Relaxed crystal structures

GdAu5Cd (I-4m2), relaxed in r2SCAN:
{"group": "I-4m2", "cell": {"a": 7.146, "c": 5.426}, "sites": [["Gd", "2a", 0, 0, 0], ["Au", "2c", 0, 0.5, 0.25], ["Au", "8g", 0.3036, 0.3036, 0], ["Cd", "2d", 0, 0.5, 0.75]]}

Au3Cd4 (I-43d), relaxed in r2SCAN:
{"group": "I-43d", "cell": {"a": 8.306}, "sites": [["Au", "12a", 0.375, 0, 0.25], ["Cd", "16c", 0.0807, 0.0807, 0.0807]]}

Au3Cd3Ga (R-3c), no spin, relaxed in r2SCAN:
{"group": "R-3c", "cell": {"a": 13.148, "c": 5.564}, "sites": [["Au", "18e", 0.1827, 0, 0.25], ["Cd", "18e", 0.7632, 0, 0.25], ["Ga", "6b", 0, 0, 0]]}

Au3Cd3Ga (R3c), no spin, relaxed in r2SCAN:
{"group": "R3c", "cell": {"a": 11.154, "c": 7.664}, "sites": [["Ga", "6a", 0, 0, 0.1614], ["Cd", "18b", 0.9037, 0.2699, 0.6071], ["Au", "18b", 0.8518, 0.0353, 0.4135]]}

LaAu2Cd (Fm-3m), relaxed in r2SCAN:
{"group": "Fm-3m", "cell": {"a": 7.184}, "sites": [["La", "4a", 0, 0, 0], ["Cd", "4b", 0.5, 0.5, 0.5], ["Au", "8c", 0.25, 0.25, 0.25]]}

GdY3Au4 (Im-3m), relaxed in r2SCAN:
{"group": "Im-3m", "cell": {"a": 7.187}, "sites": [["Gd", "2a", 0, 0, 0], ["Y", "6b", 0, 0.5, 0.5], ["Au", "8c", 0.25, 0.25, 0.25]]}

Ca3Au4Cd (Im-3m), relaxed in r2SCAN:
{"group": "Im-3m", "cell": {"a": 7.101}, "sites": [["Cd", "2a", 0, 0, 0], ["Ca", "6b", 0, 0.5, 0.5], ["Au", "8c", 0.25, 0.25, 0.25]]}

CaAu (Pm-3m), no spin, relaxed in r2SCAN:
{"group": "Pm-3m", "cell": {"a": 3.606}, "sites": [["Ca", "1a", 0, 0, 0], ["Au", "1b", 0.5, 0.5, 0.5]]}

CaGdAu2 (Fm-3m), relaxed in r2SCAN:
{"group": "Fm-3m", "cell": {"a": 7.207}, "sites": [["Gd", "4a", 0, 0, 0], ["Ca", "4b", 0.5, 0.5, 0.5], ["Au", "8c", 0.25, 0.25, 0.25]]}

Gd3Au4Cd (Im-3m), relaxed in r2SCAN:
{"group": "Im-3m", "cell": {"a": 7.136}, "sites": [["Cd", "2a", 0, 0, 0], ["Gd", "6b", 0, 0.5, 0.5], ["Au", "8c", 0.25, 0.25, 0.25]]}

CeAu2Cd (Fm-3m), relaxed in r2SCAN:
{"group": "Fm-3m", "cell": {"a": 7.113}, "sites": [["Ce", "4a", 0, 0, 0], ["Cd", "4b", 0.5, 0.5, 0.5], ["Au", "8c", 0.25, 0.25, 0.25]]}
